Relaxed crystal structures

SiAsS (P-1), relaxed in rev-vdW-DF2:
{"group": "P-1", "cell": {"a": 4.344, "b": 5.903, "c": 6.004, "alpha": 67.32, "beta": 78.33, "gamma": 89.92}, "sites": [["Si", "2i", 0.0008, 0.2596, 0.4985], ["As", "2i", 0.4073, 0.0767, 0.3007], ["S", "2i", 0.1368, 0.3989, 0.7543]]}

TiSi7As8S8 (P1), relaxed in rev-vdW-DF2:
{"group": "P1", "cell": {"a": 8.766, "b": 11.774, "c": 6.098, "alpha": 64.96, "beta": 78.36, "gamma": 90.02}, "sites": [["Ti", "1a", -0.002, 0.1245, 0.4942], ["Si", "1a", 0.5009, 0.1307, 0.5011], ["Si", "1a", 0.0016, 0.6291, 0.5003], ["Si", "1a", 0.5001, 0.6284, 0.4984], ["Si", "1a", 0.5007, 0.3712, 0.5018], ["Si", "1a", 0.9991, 0.3691, 0.4985], ["Si", "1a", 0.4995, 0.8676, 0.5016], ["Si", "1a", 1.0003, 0.8719, 0.5023], ["As", "1a", 0.2103, 0.0398, 0.2741], ["As", "1a", 0.7069, 0.04, 0.3215], ["As", "1a", 0.2037, 0.5418, 0.3004], ["As", "1a", 0.7043, 0.5436, 0.3013], ["As", "1a", 0.2962, 0.4567, 0.6983], ["As", "1a", 0.7974, 0.4558, 0.6993], ["As", "1a", 0.2938, 0.9616, 0.6809], ["As", "1a", 0.7902, 0.9397, 0.7285], ["S", "1a", 0.0679, 0.1948, 0.7588], ["S", "1a", 0.5638, 0.1936, 0.7616], ["S", "1a", 0.0721, 0.6951, 0.7524], ["S", "1a", 0.5648, 0.6909, 0.7575], ["S", "1a", 0.4382, 0.3077, 0.2419], ["S", "1a", 0.9298, 0.3137, 0.233], ["S", "1a", 0.4342, 0.8051, 0.2424], ["S", "1a", 0.9308, 0.8056, 0.2496]]}

Si15As16P2S15 (P1), relaxed in rev-vdW-DF2:
{"group": "P1", "cell": {"a": 8.719, "b": 11.801, "c": 11.882, "alpha": 66.92, "beta": 77.93, "gamma": 89.8}, "sites": [["P", "1a", -0.0033, 0.1326, 0.2526], ["Si", "1a", 0.5001, 0.1361, 0.2488], ["Si", "1a", -0.0047, 0.6317, 0.25], ["Si", "1a", 0.5035, 0.638, 0.2408], ["Si", "1a", 0.5029, 0.3785, 0.2441], ["Si", "1a", 0.9924, 0.3781, 0.2529], ["Si", "1a", 0.4987, 0.8747, 0.2512], ["Si", "1a", 0.9965, 0.8706, 0.2534], ["As", "1a", 0.1994, 0.0434, 0.153], ["As", "1a", 0.7043, 0.0438, 0.1502], ["As", "1a", 0.199, 0.5439, 0.1442], ["As", "1a", 0.7091, 0.5466, 0.1418], ["As", "1a", 0.2989, 0.469, 0.3435], ["As", "1a", 0.788, 0.4649, 0.3546], ["As", "1a", 0.2962, 0.9661, 0.3537], ["As", "1a", 0.7932, 0.9652, 0.3538], ["S", "1a", 0.0618, 0.1995, 0.3777], ["S", "1a", 0.5685, 0.2069, 0.3757], ["S", "1a", 0.0664, 0.7006, 0.3789], ["S", "1a", 0.564, 0.7018, 0.3771], ["S", "1a", 0.4313, 0.3056, 0.1188], ["S", "1a", 0.93, 0.2972, 0.1266], ["S", "1a", 0.4356, 0.8122, 0.1164], ["S", "1a", 0.9295, 0.8059, 0.1226], ["Si", "1a", 0.0015, 0.1265, 0.748], ["Si", "1a", 0.4987, 0.1258, 0.7503], ["Si", "1a", 0.0016, 0.6276, 0.7472], ["Si", "1a", 0.5024, 0.6254, 0.7628], ["Si", "1a", 0.4967, 0.3667, 0.7533], ["Si", "1a", 1.0026, 0.3698, 0.7471], ["Si", "1a", 0.503, 0.857, 0.7652], ["Si", "1a", 0.9997, 0.8682, 0.7502], ["As", "1a", 0.2055, 0.0354, 0.6489], ["As", "1a", 0.7007, 0.0331, 0.6534], ["As", "1a", 0.2068, 0.5381, 0.6465], ["As", "1a", 0.6996, 0.5344, 0.6536], ["As", "1a", 0.2919, 0.4583, 0.8497], ["As", "1a", 0.7995, 0.4584, 0.8501], ["As", "1a", 0.2941, 0.9593, 0.8503], ["As", "1a", 0.7975, 0.9584, 0.8514], ["S", "1a", 0.0711, 0.1976, 0.8754], ["S", "1a", 0.5648, 0.1939, 0.8812], ["S", "1a", 0.07, 0.6965, 0.8763], ["P", "1a", 0.5729, 0.6857, 0.9002], ["S", "1a", 0.4329, 0.2988, 0.622], ["S", "1a", 0.9329, 0.2984, 0.6198], ["S", "1a", 0.4384, 0.7968, 0.6275], ["S", "1a", 0.933, 0.8001, 0.62]]}

Sb2Si15As16S15 (P1), relaxed in rev-vdW-DF2:
{"group": "P1", "cell": {"a": 8.895, "b": 12.059, "c": 12.041, "alpha": 65.97, "beta": 75.65, "gamma": 89.97}, "sites": [["Sb", "1a", -0.0044, 0.1492, 0.183], ["Si", "1a", 0.5107, 0.1251, 0.2518], ["Si", "1a", 0.0214, 0.6405, 0.2453], ["Si", "1a", 0.503, 0.6243, 0.2659], ["Si", "1a", 0.5194, 0.368, 0.2475], ["Si", "1a", 1.0157, 0.3925, 0.2178], ["Si", "1a", 0.4906, 0.8593, 0.2735], ["Si", "1a", 1.0148, 0.867, 0.2556], ["As", "1a", 0.2387, 0.0171, 0.1457], ["As", "1a", 0.7026, 0.019, 0.1628], ["As", "1a", 0.2313, 0.5553, 0.1415], ["As", "1a", 0.7145, 0.5467, 0.1589], ["As", "1a", 0.3023, 0.4545, 0.3427], ["As", "1a", 0.8282, 0.4679, 0.3438], ["As", "1a", 0.2911, 0.9642, 0.3554], ["As", "1a", 0.8018, 0.9439, 0.3579], ["S", "1a", 0.0697, 0.218, 0.3343], ["S", "1a", 0.5822, 0.1969, 0.3735], ["S", "1a", 0.0731, 0.6936, 0.3833], ["S", "1a", 0.5534, 0.6875, 0.3987], ["S", "1a", 0.466, 0.3005, 0.1178], ["S", "1a", 0.9396, 0.3994, 0.0658], ["S", "1a", 0.4372, 0.7949, 0.1412], ["S", "1a", 0.9506, 0.8059, 0.1232], ["Si", "1a", -0.0052, 0.1314, 0.7415], ["Si", "1a", 0.4992, 0.1337, 0.7381], ["Si", "1a", -0.0117, 0.6247, 0.7566], ["Si", "1a", 0.4907, 0.6187, 0.7538], ["Si", "1a", 0.5028, 0.3725, 0.7358], ["Si", "1a", -0.0088, 0.3698, 0.7456], ["Si", "1a", 0.4833, 0.867, 0.7623], ["Si", "1a", 0.9919, 0.8699, 0.7511], ["As", "1a", 0.1971, 0.0414, 0.64], ["As", "1a", 0.699, 0.0308, 0.6536], ["As", "1a", 0.1938, 0.5403, 0.6492], ["As", "1a", 0.7043, 0.5433, 0.6441], ["As", "1a", 0.2893, 0.4479, 0.8421], ["As", "1a", 0.7823, 0.4549, 0.8473], ["As", "1a", 0.2818, 0.9734, 0.84], ["As", "1a", 0.7891, 0.9615, 0.8511], ["S", "1a", 0.0611, 0.1991, 0.8674], ["S", "1a", 0.5573, 0.2001, 0.8672], ["S", "1a", 0.0513, 0.6983, 0.8796], ["Sb", "1a", 0.5372, 0.6649, 0.9376], ["S", "1a", 0.4531, 0.3073, 0.6027], ["S", "1a", 0.9354, 0.3036, 0.615], ["S", "1a", 0.4339, 0.7966, 0.6326], ["S", "1a", 0.9157, 0.7949, 0.634]]}

Si15As16P2S15 (P1), relaxed in rev-vdW-DF2:
{"group": "P1", "cell": {"a": 7.35, "b": 14.637, "c": 11.876, "alpha": 78.92, "beta": 63.94, "gamma": 72.88}, "sites": [["P", "1a", 0.1339, 0.0659, 0.25], ["Si", "1a", 0.6308, 0.3195, 0.2492], ["Si", "1a", 0.1391, 0.567, 0.2431], ["Si", "1a", 0.6333, 0.8149, 0.2508], ["Si", "1a", 0.3703, 0.1921, 0.2539], ["Si", "1a", 0.8822, 0.4368, 0.2443], ["Si", "1a", 0.375, 0.6866, 0.2508], ["Si", "1a", 0.8696, 0.9357, 0.2532], ["As", "1a", 0.2458, 0.9189, 0.1528], ["As", "1a", 0.7441, 0.1707, 0.1493], ["As", "1a", 0.2561, 0.4194, 0.1405], ["As", "1a", 0.748, 0.6697, 0.1462], ["As", "1a", 0.7632, 0.0854, 0.3512], ["As", "1a", 0.2573, 0.3378, 0.353], ["As", "1a", 0.767, 0.5831, 0.3468], ["As", "1a", 0.2589, 0.834, 0.3558], ["S", "1a", 0.2583, 0.0684, 0.3788], ["S", "1a", 0.7758, 0.3173, 0.3745], ["S", "1a", 0.2688, 0.567, 0.3766], ["S", "1a", 0.7694, 0.8165, 0.3805], ["S", "1a", 0.2357, 0.1821, 0.1242], ["S", "1a", 0.7408, 0.436, 0.1175], ["S", "1a", 0.2415, 0.6888, 0.1188], ["S", "1a", 0.7322, 0.9377, 0.1247], ["Si", "1a", 0.1299, 0.0601, 0.7485], ["Si", "1a", 0.6286, 0.3136, 0.747], ["Si", "1a", 0.1267, 0.5608, 0.7625], ["Si", "1a", 0.6245, 0.8109, 0.7517], ["Si", "1a", 0.3701, 0.1833, 0.7478], ["Si", "1a", 0.8668, 0.4344, 0.7506], ["Si", "1a", 0.3625, 0.6747, 0.7651], ["Si", "1a", 0.8656, 0.9322, 0.753], ["As", "1a", 0.2386, 0.9119, 0.6526], ["As", "1a", 0.743, 0.1653, 0.6475], ["As", "1a", 0.2378, 0.4173, 0.6499], ["As", "1a", 0.7354, 0.6647, 0.6529], ["As", "1a", 0.7562, 0.0812, 0.8491], ["As", "1a", 0.2571, 0.3302, 0.8483], ["As", "1a", 0.751, 0.5797, 0.8524], ["As", "1a", 0.2533, 0.8299, 0.8538], ["S", "1a", 0.2652, 0.0633, 0.8775], ["S", "1a", 0.7677, 0.3112, 0.8757], ["P", "1a", 0.263, 0.5527, 0.8983], ["S", "1a", 0.7581, 0.8139, 0.8825], ["S", "1a", 0.2377, 0.1786, 0.6171], ["S", "1a", 0.7348, 0.4324, 0.6189], ["S", "1a", 0.2297, 0.6808, 0.6304], ["S", "1a", 0.7302, 0.9318, 0.6234]]}

Si15As16P2S15 (P1), relaxed in rev-vdW-DF2:
{"group": "P1", "cell": {"a": 7.346, "b": 9.472, "c": 17.001, "alpha": 105.17, "beta": 87.14, "gamma": 105.79}, "sites": [["P", "1a", 0.4448, 0.3101, 0.0931], ["Si", "1a", 0.6944, 0.0614, 0.219], ["Si", "1a", 0.9546, 0.8223, 0.3475], ["Si", "1a", 0.1925, 0.5651, 0.4667], ["Si", "1a", 0.4442, 0.3104, 0.5905], ["Si", "1a", 0.6938, 0.0643, 0.7166], ["Si", "1a", 0.9443, 0.8155, 0.8423], ["Si", "1a", 0.1942, 0.5692, 0.9681], ["Si", "1a", 0.8103, 0.4438, 0.0346], ["Si", "1a", 0.0555, 0.184, 0.1605], ["Si", "1a", 0.306, 0.9325, 0.2911], ["Si", "1a", 0.5555, 0.6864, 0.4072], ["Si", "1a", 0.806, 0.4393, 0.5324], ["Si", "1a", 0.057, 0.183, 0.6561], ["Si", "1a", 0.3067, 0.9368, 0.7825], ["Si", "1a", 0.5552, 0.6889, 0.9084], ["As", "1a", 0.3131, 0.0665, 0.12], ["As", "1a", 0.5608, 0.8161, 0.2414], ["As", "1a", 0.8087, 0.5693, 0.3662], ["As", "1a", 0.0568, 0.3171, 0.4902], ["As", "1a", 0.3102, 0.0626, 0.6145], ["As", "1a", 0.5589, 0.8163, 0.7406], ["As", "1a", 0.8076, 0.568, 0.8677], ["As", "1a", 0.0604, 0.3211, 0.9921], ["As", "1a", 0.1966, 0.4324, 0.1352], ["As", "1a", 0.4449, 0.1837, 0.2609], ["As", "1a", 0.6892, 0.9329, 0.3836], ["As", "1a", 0.9419, 0.6866, 0.5082], ["As", "1a", 0.191, 0.4296, 0.6324], ["As", "1a", 0.441, 0.1832, 0.759], ["As", "1a", 0.6906, 0.9343, 0.8834], ["As", "1a", 0.9409, 0.6896, 0.0109], ["S", "1a", 0.7002, 0.4402, 0.1574], ["S", "1a", 0.9626, 0.1926, 0.2829], ["P", "1a", 0.2203, 0.9505, 0.4176], ["S", "1a", 0.4591, 0.6925, 0.531], ["S", "1a", 0.7083, 0.4419, 0.6561], ["S", "1a", 0.9609, 0.192, 0.7806], ["S", "1a", 0.2098, 0.9448, 0.907], ["S", "1a", 0.4601, 0.6959, 0.0326], ["S", "1a", 0.5393, 0.3101, 0.9723], ["S", "1a", 0.793, 0.0592, 0.0944], ["S", "1a", 0.0442, 0.8054, 0.2197], ["S", "1a", 0.2898, 0.553, 0.3429], ["S", "1a", 0.5409, 0.3061, 0.4679], ["S", "1a", 0.7889, 0.0545, 0.5931], ["S", "1a", 0.0397, 0.8049, 0.719], ["S", "1a", 0.2882, 0.5588, 0.8446]]}
